Relaxed surfaces of TiFe14Al (Cmmm)

Miller indices refer to the conventional cell with roughly a = 5.8 Å, b = 8.1 Å, c = 8.2 Å. A slab's termination, or an adsorbate's site, needn't be the most stable one. Unless it was free, the lattice is the bulk crystal's, which may come from another functional.

A (001) slab (2 Al, 28 Fe and 2 Ti atoms, net moment 69.4 μB), relaxed in r2SCAN with the first 16 atoms held:
32
Lattice="4.9987 0 0 -1.5671 4.7467 0 0 0 28.8748" pbc="T T F"
Fe 0.852 1.179 11.343
Fe 2.579 3.568 11.343
Fe 3.336 1.202 11.406
Fe 0.095 3.545 11.406
Ti 0 0 13.427
Fe 2.499 0 13.427
Fe -0.784 2.373 13.427
Al 1.716 2.373 13.427
Fe 3.336 1.202 15.448
Fe 0.095 3.545 15.448
Fe 0.852 1.179 15.511
Fe 2.579 3.568 15.511
Fe 0 0 17.476
Fe 2.499 0 17.476
Fe -0.784 2.373 17.476
Fe 1.716 2.373 17.476
Fe 0.839 1.16 7.394
Fe 3.345 1.195 7.413
Fe 0.086 3.551 7.413
Fe 2.593 3.586 7.394
Fe 0 0 9.353
Fe 2.499 0 9.383
Fe -0.784 2.373 9.383
Fe 1.716 2.373 9.351
Fe 0.844 1.167 19.487
Fe 3.336 1.202 19.467
Fe 0.096 3.545 19.467
Fe 2.588 3.579 19.487
Fe 2.499 0 21.332
Fe -0.784 2.373 21.332
Ti 0 0 21.666
Al 1.716 2.373 21.67

A (111) slab (3 Al, 42 Fe and 3 Ti atoms, net moment 104.7 μB), relaxed in r2SCAN with the first 16 atoms held:
48
Lattice="4.9987 0 0 1.5671 9.3864 0 0 0 24.9981" pbc="T T F"
Fe 2.419 6.992 11.445
Ti 0 0 11.482
Fe 2.499 0 11.482
Fe 1.663 2.351 11.467
Fe 4.147 2.394 11.519
Fe 0.784 4.693 11.482
Fe 3.283 4.693 11.482
Fe 4.903 7.035 11.497
Fe 3.336 1.135 13.541
Fe 2.499 3.493 13.53
Fe 4.999 3.493 13.53
Fe 4.147 5.784 13.506
Fe 1.663 5.851 13.518
Al 3.283 8.186 13.53
Fe 5.782 8.186 13.53
Fe 0.852 1.202 13.553
Ti 1.643 2.379 7.225
Fe 4.149 2.467 7.412
Fe 4.859 7.038 7.412
Fe 3.938 9.311 7.402
Fe 4.866 0.05 7.475
Fe 3.265 4.766 7.452
Fe 5.738 4.751 7.488
Fe 2.367 7.098 7.457
Fe 0.811 1.225 9.375
Al 3.302 1.206 9.425
Fe 4.909 3.521 9.45
Fe 2.413 3.568 9.427
Fe 1.574 5.875 9.447
Fe 5.697 8.18 9.413
Fe 3.221 8.252 9.439
Fe 4.075 5.886 9.461
Fe 1.649 9.336 15.548
Fe 1.721 2.308 15.568
Fe 4.222 2.3 15.567
Fe 0.871 4.611 15.558
Fe 3.345 4.638 15.567
Fe 2.478 6.97 15.599
Ti 4.986 6.987 15.603
Fe 4.129 9.382 15.612
Fe 2.639 3.456 17.548
Fe 0.903 1.091 17.555
Fe 3.411 1.143 17.573
Fe 5.112 3.47 17.571
Fe 4.125 5.713 17.581
Fe 3.297 8.123 17.591
Fe 5.813 8.255 17.614
Al 1.626 5.807 17.781

A (010) slab (3 Al, 42 Fe and 3 Ti atoms, net moment 105.5 μB), relaxed in r2SCAN with the first 16 atoms held:
48
Lattice="5.8572 0 0 0 8.0977 0 0 0 24.8534" pbc="T T F"
Fe 1.464 0 11.427
Fe 4.393 0 11.427
Fe 2.929 2.021 11.401
Fe 1.464 4.049 11.427
Fe 4.393 4.049 11.427
Fe 2.929 6.077 11.401
Fe 0 2.021 11.453
Fe 0 6.077 11.453
Al 0 0 13.452
Ti 2.929 0 13.452
Fe 1.474 2.084 13.452
Fe 4.383 2.084 13.452
Fe 0 4.049 13.452
Fe 2.929 4.049 13.452
Fe 1.474 6.013 13.452
Fe 4.383 6.013 13.452
Fe 1.454 0 7.234
Fe 4.403 0 7.234
Fe 0 2.069 7.41
Fe 1.501 4.049 7.436
Fe 4.356 4.049 7.436
Fe 0 6.029 7.41
Fe 2.929 2.009 7.478
Fe 2.929 6.089 7.478
Ti 0 0 9.347
Al 2.929 0 9.352
Fe 1.46 2.074 9.412
Fe 4.398 2.074 9.412
Fe 0 4.049 9.41
Fe 2.929 4.049 9.425
Fe 1.46 6.024 9.412
Fe 4.398 6.024 9.412
Fe 0 2.015 15.443
Fe 0 6.083 15.443
Fe 2.929 2.02 15.479
Fe 1.46 4.049 15.466
Fe 4.397 4.049 15.466
Fe 2.929 6.077 15.479
Fe 1.436 0 15.57
Fe 4.421 0 15.57
Fe 1.478 2.092 17.387
Fe 4.38 2.092 17.387
Fe 1.478 6.005 17.387
Fe 4.38 6.005 17.387
Fe 0 4.049 17.476
Fe 2.929 4.049 17.474
Ti 0 0 17.701
Al 2.929 0 17.72

A (110) slab (3 Al, 42 Fe and 3 Ti atoms, net moment 105.7 μB), relaxed in r2SCAN with the first 16 atoms held:
48
Lattice="4.9987 0 0 0 8.0977 0 0 0 27.7687" pbc="T T F"
Al 1.716 0 12.097
Fe 4.215 0 12.097
Fe 1.716 4.049 12.097
Fe 4.215 4.049 12.097
Fe 0.095 2.021 13.268
Fe 2.579 2.084 13.291
Fe 2.579 6.013 13.291
Fe 0.095 6.077 13.268
Fe 0.932 0 14.47
Ti 3.432 0 14.47
Fe 0.932 4.049 14.47
Fe 3.432 4.049 14.47
Fe 4.284 2.084 15.649
Fe 4.284 6.013 15.649
Fe 1.769 2.021 15.672
Fe 1.769 6.077 15.672
Fe 0.662 0 7.398
Al 3.17 0 7.371
Fe 3.143 4.049 7.419
Fe 0.657 4.049 7.452
Fe 1.718 2.015 8.497
Fe 4.21 2.082 8.466
Fe 4.21 6.015 8.466
Fe 1.718 6.082 8.497
Ti 0.001 0 9.709
Fe 2.491 0 9.737
Fe 2.496 4.049 9.725
Fe 4.993 4.049 9.735
Fe 3.341 2.017 10.927
Fe 0.853 2.079 10.913
Fe 0.853 6.019 10.913
Fe 3.341 6.081 10.927
Fe 0.163 4.049 16.816
Fe 2.664 4.049 16.811
Al 0.121 0 16.881
Fe 2.626 0 16.892
Fe 3.542 2 18.015
Fe 1.034 2.065 18.022
Fe 1.034 6.033 18.022
Fe 3.542 6.098 18.015
Fe 1.845 4.049 19.17
Fe 4.337 4.049 19.164
Ti 1.842 0 19.356
Fe 4.323 0 19.352
Fe 0.397 2.132 20.308
Fe 2.918 2.206 20.335
Fe 2.918 5.892 20.335
Fe 0.397 5.965 20.308

A (021) slab (3 Al, 42 Fe and 3 Ti atoms, net moment 107.5 μB), relaxed in r2SCAN with the first 16 atoms held:
48
Lattice="5.8572 0 0 -2.9286 9.0544 0 0 0 24.6846" pbc="T T F"
Fe 1.455 1.864 11.021
Fe 4.403 1.864 11.021
Fe 2.929 6.329 11.02
Fe 0 6.353 10.973
Fe 0 3.621 11.9
Fe 2.929 3.621 11.9
Fe -1.464 8.148 11.9
Fe 1.464 8.148 11.9
Fe 0 0.889 12.828
Fe 2.929 0.913 12.781
Fe -1.455 5.378 12.779
Fe 1.455 5.378 12.779
Fe 1.464 2.715 13.712
Fe 4.393 2.715 13.712
Ti 0 7.242 13.712
Al 2.929 7.242 13.712
Fe 1.484 3.56 7.488
Fe 4.373 3.56 7.488
Fe 0 8.082 7.48
Fe 2.929 8.067 7.462
Fe 1.465 0.95 8.135
Fe 4.392 0.95 8.135
Fe 0 5.406 8.25
Fe 2.929 5.407 8.257
Fe 0 2.732 9.158
Fe 2.929 2.675 9.193
Fe -1.459 7.185 9.155
Fe 1.459 7.185 9.155
Al 2.929 0.034 10.049
Ti 0 0.018 10.058
Fe -1.465 4.532 10.089
Fe 1.465 4.532 10.089
Fe 1.475 0.055 14.627
Fe 4.382 0.055 14.627
Fe 0 4.514 14.645
Fe 2.929 4.55 14.604
Fe 0 1.841 15.514
Fe 2.929 1.837 15.519
Fe -1.5 6.333 15.589
Fe 1.5 6.333 15.589
Fe 1.492 3.588 16.44
Fe 4.365 3.588 16.44
Fe 2.929 8.219 16.359
Fe 0 8.122 16.481
Fe 1.471 0.974 17.197
Fe 4.386 0.974 17.197
Al 0 5.415 17.332
Ti 2.929 5.584 17.382

A (011) slab (4 Al, 56 Fe and 4 Ti atoms, net moment 144.3 μB), relaxed in r2SCAN with the first 32 atoms held:
64
Lattice="5.8572 0 0 0 11.4549 0 0 0 24.7864" pbc="T T F"
Fe 1.474 7.116 10.214
Fe 4.383 7.116 10.214
Fe 1.455 1.473 10.298
Fe 4.403 1.473 10.298
Fe 1.464 4.295 10.256
Fe 4.393 4.295 10.256
Fe 1.464 10.022 10.256
Fe 4.393 10.022 10.256
Fe 2.929 0.014 11.667
Fe 0 2.862 11.688
Fe 2.929 2.862 11.688
Fe 0 5.747 11.672
Fe 2.929 5.71 11.709
Al 0 8.59 11.688
Ti 2.929 8.59 11.688
Fe 0 11.432 11.704
Fe 1.464 1.43 13.12
Fe 4.393 1.43 13.12
Fe 1.455 4.251 13.077
Fe 4.403 4.251 13.077
Fe 1.464 7.157 13.12
Fe 4.393 7.157 13.12
Fe 1.474 10.063 13.162
Fe 4.383 10.063 13.162
Fe 2.929 2.882 14.536
Fe 0 8.604 14.531
Fe 0 2.845 14.573
Ti 0 5.724 14.552
Al 2.929 5.724 14.552
Fe 2.929 8.567 14.567
Fe 0 11.452 14.552
Fe 2.929 11.452 14.552
Fe 1.379 1.665 7.355
Fe 4.478 1.665 7.355
Fe 1.463 4.317 7.438
Fe 4.394 4.317 7.438
Fe 1.376 9.798 7.354
Fe 4.482 9.798 7.354
Fe 1.451 7.122 7.452
Fe 4.406 7.122 7.452
Ti 0 0 8.738
Al 2.929 0.03 8.705
Fe 2.929 2.833 8.811
Fe 0 2.906 8.825
Fe 0 5.709 8.816
Fe 2.929 5.697 8.793
Fe 0 8.548 8.849
Fe 2.929 8.614 8.795
Fe 1.49 1.423 15.983
Fe 4.367 1.423 15.983
Fe 1.453 7.2 16.049
Fe 4.404 7.2 16.049
Fe 1.445 10.01 15.977
Fe 4.412 10.01 15.977
Fe 1.502 4.263 16.066
Fe 4.356 4.263 16.066
Fe 2.929 11.393 17.244
Fe 0 0.032 17.287
Fe 2.929 5.801 17.292
Fe 0 8.566 17.349
Fe 2.929 8.612 17.331
Al 0 2.806 17.442
Fe 0 5.649 17.365
Ti 2.929 2.832 17.477

A (100) slab (4 Al, 56 Fe and 4 Ti atoms, net moment 143.7 μB), relaxed in r2SCAN with the first 32 atoms held:
64
Lattice="8.1019 0 0 0 8.0977 0 0 0 24.9599" pbc="T T F"
Fe 2.025 0 10.288
Fe 6.076 0 10.288
Fe 0 2.084 10.298
Fe 4.051 2.084 10.279
Fe 2.025 4.049 10.288
Fe 6.076 4.049 10.288
Fe 0 6.013 10.298
Fe 4.051 6.013 10.279
Ti 0 0 11.753
Al 4.051 0 11.753
Fe 2.052 2.021 11.753
Fe 6.05 2.021 11.753
Fe 0 4.049 11.753
Fe 4.051 4.049 11.753
Fe 2.052 6.077 11.753
Fe 6.05 6.077 11.753
Fe 2.025 0 13.217
Fe 6.076 0 13.217
Fe 0 2.084 13.207
Fe 4.051 2.084 13.227
Fe 2.025 4.049 13.217
Fe 6.076 4.049 13.217
Fe 0 6.013 13.207
Fe 4.051 6.013 13.227
Al 0 0 14.681
Ti 4.051 0 14.681
Fe 1.999 2.021 14.681
Fe 6.102 2.021 14.681
Fe 0 4.049 14.681
Fe 4.051 4.049 14.681
Fe 1.999 6.077 14.681
Fe 6.102 6.077 14.681
Fe 2.127 0 7.31
Fe 5.975 0 7.31
Fe 4.051 2.141 7.389
Fe 0 2.205 7.378
Fe 2.011 4.049 7.448
Fe 6.091 4.049 7.448
Fe 0 5.893 7.378
Fe 4.051 5.957 7.389
Al 0 0 8.76
Ti 4.051 0 8.802
Fe 1.985 1.985 8.791
Fe 6.117 1.985 8.791
Fe 0 4.049 8.845
Fe 4.051 4.049 8.824
Fe 1.985 6.112 8.791
Fe 6.117 6.112 8.791
Fe 4.051 2.056 16.138
Fe 2.024 4.049 16.136
Fe 6.077 4.049 16.136
Fe 4.051 6.041 16.138
Fe 1.996 0 16.219
Fe 6.106 0 16.219
Fe 0 2.053 16.204
Fe 0 6.045 16.204
Fe 2.105 2.07 17.499
Fe 5.997 2.07 17.499
Fe 0 4.049 17.53
Fe 4.051 4.049 17.497
Fe 2.105 6.028 17.499
Fe 5.997 6.028 17.499
Ti 0 0 17.591
Al 4.051 0 17.64
